Relaxed structures: Fm-3m Co2FeAl(111) on F-43m BAs(111)A

3 cells of Co2FeAl(111) on 4 of BAs(111)A, with [11-2] along [10-1]; the film is strained by −2.2% and −2.2% in the plane and +2.4% along its normal. The learned potential PET-MAD placed the film on the substrate, for up to three pairs of terminations. DFT then relaxed up to 6 Å on each side of the interface, with the rest of the substrate held and the rest of the film rigid, and the same atoms of each slab alone.

The interface (12 Al, 32 As, 32 B, 24 Co and 12 Fe atoms), relaxed in r2SCAN+rVV10:
112
Lattice="6.7606 0 0 3.3803 5.8548 0 0 0 48" pbc="T T F"
B 6.76 1.955 6.831
As 3.384 3.907 7.299
As 1.657 1.001 7.585
As 5.11 0.999 7.58
As 6.763 3.866 7.587
B 3.383 2.045 8.181
B 4.994 4.835 8.182
B 8.534 4.835 8.181
B 6.766 1.957 8.584
As 3.384 1.963 10.313
As 5.066 4.878 10.314
As 8.46 4.877 10.313
As 6.762 1.953 10.523
B 3.382 0.001 11.014
B 1.716 2.942 11.06
B 5.048 2.944 11.061
B 3.382 5.826 11.061
As 0 0 13.118
As 3.38 0 13.118
As 1.69 2.927 13.118
As 5.07 2.927 13.118
B 1.69 0.976 13.808
B 5.07 0.976 13.808
B 3.38 3.903 13.808
B 6.761 3.903 13.808
As 1.69 0.976 15.878
As 5.07 0.976 15.878
As 3.38 3.903 15.878
As 6.761 3.903 15.878
B 3.38 1.952 16.568
B 6.761 1.952 16.568
B 5.07 4.879 16.568
B 8.451 4.879 16.568
As 3.38 1.952 18.638
As 6.761 1.952 18.638
As 5.07 4.879 18.638
As 8.451 4.879 18.638
B 0 0 19.328
B 3.38 0 19.328
B 1.69 2.927 19.328
B 5.07 2.927 19.328
As 0 0 21.398
As 3.38 0 21.398
As 1.69 2.927 21.398
As 5.07 2.927 21.398
B 1.69 0.976 22.088
B 5.07 0.976 22.088
B 3.38 3.903 22.088
B 6.761 3.903 22.088
As 1.676 0.954 24.147
As 5.095 0.971 24.143
As 3.37 3.925 24.154
As 6.757 3.9 24.203
B 3.38 1.948 24.712
B 6.778 1.94 24.876
B 5.058 4.871 24.894
B 8.444 4.894 24.874
As 3.385 1.919 26.715
As 6.808 1.837 26.989
As 4.957 4.83 27.046
As 8.47 4.92 26.982
B 3.306 0.011 27.65
B 5.075 2.768 27.648
B 1.788 2.957 27.643
Fe 10.056 5.832 28.61
Fe 6.773 3.797 28.692
Fe 3.357 1.92 28.979
Co 5.621 5.77 29.454
Co 5.601 1.921 29.566
Co 8.95 3.826 29.576
Al 1.096 1.849 30.311
Al 4.453 3.854 30.322
Al 7.856 5.802 30.305
Co 10.095 5.783 31.131
Co 6.72 3.837 31.152
Co 3.341 1.88 31.265
Fe 5.609 1.882 32.019
Fe 8.965 3.846 32.022
Fe 5.588 5.773 32.007
Co 1.092 1.877 32.814
Co 4.467 3.83 32.818
Co 7.844 5.788 32.814
Al 3.34 5.782 33.649
Al 3.34 1.879 33.694
Al 6.722 3.831 33.656
Co 5.594 1.879 34.472
Co 2.213 3.83 34.472
Co 5.594 5.782 34.472
Fe 1.087 1.879 35.306
Fe 4.467 3.83 35.306
Fe 7.847 5.782 35.306
Co 3.34 1.879 36.141
Co 6.72 3.83 36.141
Co 3.34 5.782 36.141
Al 5.594 1.879 36.975
Al 2.213 3.83 36.975
Al 5.594 5.782 36.975
Co 1.087 1.879 37.809
Co 4.467 3.83 37.809
Co 7.847 5.782 37.809
Fe 3.34 1.879 38.643
Fe 6.72 3.83 38.643
Fe 3.34 5.782 38.643
Co 5.594 1.879 39.478
Co 2.213 3.83 39.478
Co 5.594 5.782 39.478
Al 1.087 1.879 40.312
Al 4.467 3.83 40.312
Al 7.847 5.782 40.312
Co 3.34 1.879 41.146
Co 6.72 3.83 41.146
Co 3.34 5.782 41.146

The strained slab of Fm-3m Co2FeAl(111) alone (12 Al, 24 Co and 12 Fe atoms), relaxed in r2SCAN+rVV10:
48
Lattice="6.7606 0 0 3.3803 5.8548 0 0 0 25.6" pbc="T T F"
Fe 3.328 1.753 6.715
Fe 6.708 3.705 6.715
Fe 3.328 5.656 6.715
Co 5.581 1.753 7.445
Co 2.201 3.705 7.445
Co 5.581 5.656 7.445
Al 1.074 1.753 8.238
Al 4.454 3.705 8.238
Al 7.834 5.657 8.238
Co 3.327 1.754 9.076
Co 6.707 3.706 9.076
Co 3.327 5.657 9.076
Fe 5.581 1.754 9.931
Fe 2.2 3.705 9.931
Fe 5.581 5.657 9.931
Co 1.074 1.754 10.729
Co 4.454 3.705 10.729
Co 7.834 5.657 10.729
Al 3.326 1.755 11.57
Al 6.707 3.707 11.57
Al 3.326 5.658 11.57
Co 5.58 1.755 12.383
Co 2.2 3.706 12.383
Co 5.58 5.658 12.383
Fe 1.073 1.755 13.217
Fe 4.453 3.706 13.217
Fe 7.834 5.658 13.217
Co 3.327 1.755 14.051
Co 6.707 3.706 14.051
Co 3.327 5.658 14.051
Al 5.58 1.755 14.886
Al 2.2 3.706 14.886
Al 5.58 5.658 14.886
Co 1.073 1.755 15.72
Co 4.453 3.706 15.72
Co 7.834 5.658 15.72
Fe 3.327 1.755 16.554
Fe 6.707 3.706 16.554
Fe 3.327 5.658 16.554
Co 5.58 1.755 17.388
Co 2.2 3.706 17.388
Co 5.58 5.658 17.388
Al 1.073 1.755 18.223
Al 4.453 3.706 18.223
Al 7.834 5.658 18.223
Co 3.327 1.755 19.057
Co 6.707 3.706 19.057
Co 3.327 5.658 19.057

The interface (12 Al, 32 As, 32 B, 24 Co and 12 Fe atoms), relaxed in r2SCAN+rVV10:
112
Lattice="6.7606 0 0 3.3803 5.8548 0 0 0 48" pbc="T T F"
B 6.76 1.955 6.854
As 3.384 3.907 7.322
As 1.657 1.001 7.608
As 5.11 0.999 7.603
As 6.763 3.866 7.61
B 3.383 2.045 8.204
B 4.994 4.835 8.205
B 8.534 4.835 8.204
B 6.766 1.957 8.607
As 3.384 1.963 10.336
As 5.066 4.878 10.337
As 8.46 4.877 10.336
As 6.762 1.953 10.546
B 3.382 0.001 11.037
B 1.716 2.942 11.083
B 5.048 2.944 11.084
B 3.382 5.826 11.084
As 0 0 13.141
As 3.38 0 13.141
As 1.69 2.927 13.141
As 5.07 2.927 13.141
B 1.69 0.976 13.831
B 5.07 0.976 13.831
B 3.38 3.903 13.831
B 6.761 3.903 13.831
As 1.69 0.976 15.901
As 5.07 0.976 15.901
As 3.38 3.903 15.901
As 6.761 3.903 15.901
B 3.38 1.952 16.591
B 6.761 1.952 16.591
B 5.07 4.879 16.591
B 8.451 4.879 16.591
As 3.38 1.952 18.661
As 6.761 1.952 18.661
As 5.07 4.879 18.661
As 8.451 4.879 18.661
B 0 0 19.351
B 3.38 0 19.351
B 1.69 2.927 19.351
B 5.07 2.927 19.351
As 0 0 21.421
As 3.38 0 21.421
As 1.69 2.927 21.421
As 5.07 2.927 21.421
B 1.69 0.976 22.111
B 5.07 0.976 22.111
B 3.38 3.903 22.111
B 6.761 3.903 22.111
As 1.663 0.97 24.172
As 5.089 0.956 24.172
As 3.389 3.93 24.171
As 6.76 3.904 24.227
B 3.38 1.952 24.716
B 6.745 1.951 24.914
B 5.077 4.894 24.914
B 8.46 4.866 24.913
As 3.379 1.95 26.698
As 6.757 1.864 27.029
As 4.996 4.924 27.03
As 8.527 4.918 27.03
B 3.481 0.107 27.737
B 1.732 2.785 27.738
B 4.927 2.961 27.737
Co 6.761 3.903 28.448
Co 3.379 5.853 28.449
Co 3.38 1.951 28.861
Fe 5.654 1.923 29.507
Fe 9.028 3.936 29.507
Fe 5.598 5.851 29.506
Co 4.483 0.009 30.16
Co 1.147 1.967 30.161
Co 4.51 3.877 30.163
Al 0 0 31.011
Al 6.761 3.903 31.033
Al 3.381 1.951 31.173
Co 5.656 1.947 31.895
Co 9.008 3.925 31.895
Co 5.618 5.839 31.895
Fe 4.506 -0.001 32.724
Fe 1.127 1.953 32.724
Fe 4.509 3.902 32.724
Co 6.762 3.902 33.525
Co 3.381 5.854 33.523
Co 3.381 1.951 33.559
Al 5.635 1.951 34.366
Al 2.255 3.902 34.366
Al 5.635 5.854 34.366
Co 1.128 1.951 35.2
Co 4.508 3.902 35.2
Co 7.888 5.854 35.2
Fe 3.381 1.951 36.034
Fe 6.761 3.902 36.034
Fe 3.381 5.854 36.034
Co 5.635 1.951 36.868
Co 2.255 3.902 36.868
Co 5.635 5.854 36.868
Al 1.128 1.951 37.703
Al 4.508 3.902 37.703
Al 7.888 5.854 37.703
Co 3.381 1.951 38.537
Co 6.761 3.902 38.537
Co 3.381 5.854 38.537
Fe 5.635 1.951 39.371
Fe 2.255 3.902 39.371
Fe 5.635 5.854 39.371
Co 1.128 1.951 40.205
Co 4.508 3.902 40.205
Co 7.888 5.854 40.205
Al 3.381 1.951 41.039
Al 6.761 3.902 41.039
Al 3.381 5.854 41.039

The strained slab of Fm-3m Co2FeAl(111) alone (12 Al, 24 Co and 12 Fe atoms), relaxed in r2SCAN+rVV10:
48
Lattice="6.7606 0 0 3.3803 5.8548 0 0 0 25.6" pbc="T T F"
Co -0.001 0 6.657
Co 3.38 1.951 6.657
Co 6.76 3.903 6.657
Fe 2.253 0 7.517
Fe 5.633 1.951 7.517
Fe 2.253 3.903 7.517
Co 4.506 0 8.176
Co 7.887 1.952 8.176
Co 4.506 3.903 8.176
Al -0.001 0 9.087
Al 3.38 1.951 9.087
Al 6.76 3.903 9.087
Co 2.253 0 9.913
Co 5.633 1.952 9.913
Co 9.013 3.904 9.913
Fe 4.506 0 10.741
Fe 7.886 1.952 10.741
Fe 4.506 3.904 10.741
Co 6.76 0 11.55
Co 3.379 1.952 11.55
Co 6.76 3.904 11.55
Al 2.253 0 12.383
Al 5.633 1.951 12.383
Al 2.253 3.903 12.383
Co 4.506 0 13.217
Co 1.126 1.951 13.217
Co 4.506 3.903 13.217
Fe -0.001 0 14.051
Fe 3.38 1.951 14.051
Fe 6.76 3.903 14.051
Co 2.253 0 14.886
Co 5.633 1.951 14.886
Co 2.253 3.903 14.886
Al 4.506 0 15.72
Al 1.126 1.951 15.72
Al 4.506 3.903 15.72
Co -0.001 0 16.554
Co 3.38 1.951 16.554
Co 6.76 3.903 16.554
Fe 2.253 0 17.388
Fe 5.633 1.951 17.388
Fe 2.253 3.903 17.388
Co 4.506 0 18.223
Co 1.126 1.951 18.223
Co 4.506 3.903 18.223
Al -0.001 0 19.057
Al 3.38 1.951 19.057
Al 6.76 3.903 19.057

The interface (12 Al, 32 As, 32 B, 24 Co and 12 Fe atoms), relaxed in r2SCAN+rVV10:
112
Lattice="6.7606 0 0 3.3803 5.8548 0 0 0 48" pbc="T T F"
As 1.729 0.989 6.576
As 5.045 1.001 6.576
As 3.383 3.866 6.577
B 3.382 1.95 7.566
B 6.767 1.071 7.747
B 9.213 5.317 7.748
B 4.311 5.318 7.75
As 6.762 1.909 9.636
As 3.379 1.951 9.61
As 5.034 4.903 9.636
As 8.489 4.901 9.636
B 3.38 0.003 10.294
B 1.695 2.923 10.295
B 5.065 2.924 10.294
B 0 0 10.449
As 0 0 12.41
As 3.38 0 12.41
As 1.69 2.927 12.41
As 5.07 2.927 12.41
B 1.69 0.976 13.1
B 5.07 0.976 13.1
B 3.38 3.903 13.1
B 6.761 3.903 13.1
As 1.69 0.976 15.17
As 5.07 0.976 15.17
As 3.38 3.903 15.17
As 6.761 3.903 15.17
B 3.38 1.952 15.86
B 6.761 1.952 15.86
B 5.07 4.879 15.86
B 8.451 4.879 15.86
As 3.38 1.952 17.93
As 6.761 1.952 17.93
As 5.07 4.879 17.93
As 8.451 4.879 17.93
B 0 0 18.62
B 3.38 0 18.62
B 1.69 2.927 18.62
B 5.07 2.927 18.62
As 0 0 20.69
As 3.38 0 20.69
As 1.69 2.927 20.69
As 5.07 2.927 20.69
B 1.69 0.976 21.38
B 5.07 0.976 21.38
B 3.38 3.903 21.38
B 6.761 3.903 21.38
As 6.761 3.903 23.412
As 1.695 0.976 23.466
As 5.069 0.98 23.465
As 3.378 3.899 23.466
B 6.764 1.98 24.114
B 5.094 4.863 24.115
B 8.425 4.868 24.114
B 3.381 1.951 24.179
As 6.781 2.007 26.195
As 5.108 4.833 26.198
As 8.393 4.869 26.195
As 3.381 1.952 26.305
B 0 0.001 26.603
B 3.384 0.011 27.004
B 1.699 2.919 27.002
B 5.061 2.923 27.005
As 10.135 5.851 28.588
Co 2.42 0.028 28.875
Co 5.515 2.082 28.878
Co 2.186 3.737 28.877
Fe 7.877 1.948 29.78
Fe 4.503 3.905 29.779
Fe 7.884 5.849 29.78
Co 3.375 1.949 30.54
Co 6.755 3.899 30.513
Co 10.135 5.852 30.803
Al 5.608 1.986 31.431
Al 8.985 3.863 31.431
Al 5.672 5.85 31.43
Co 7.87 1.93 32.258
Co 4.491 3.92 32.257
Co 7.903 5.851 32.258
Fe 3.375 1.948 33.075
Fe 6.755 3.899 33.073
Fe 10.136 5.851 33.147
Co 5.625 1.953 33.903
Co 9.006 3.892 33.903
Co 5.637 5.85 33.902
Al 1.123 1.946 34.73
Al 4.503 3.898 34.73
Al 7.884 5.849 34.73
Co 3.377 1.946 35.564
Co 6.757 3.898 35.564
Co 3.377 5.849 35.564
Fe 5.63 1.946 36.398
Fe 2.25 3.898 36.398
Fe 5.63 5.849 36.398
Co 1.123 1.946 37.233
Co 4.503 3.898 37.233
Co 7.884 5.849 37.233
Al 3.377 1.946 38.067
Al 6.757 3.898 38.067
Al 3.377 5.849 38.067
Co 5.63 1.946 38.901
Co 2.25 3.898 38.901
Co 5.63 5.849 38.901
Fe 1.123 1.946 39.735
Fe 4.503 3.898 39.735
Fe 7.884 5.849 39.735
Co 3.377 1.946 40.57
Co 6.757 3.898 40.57
Co 3.377 5.849 40.57
Al 5.63 1.946 41.404
Al 2.25 3.898 41.404
Al 5.63 5.849 41.404
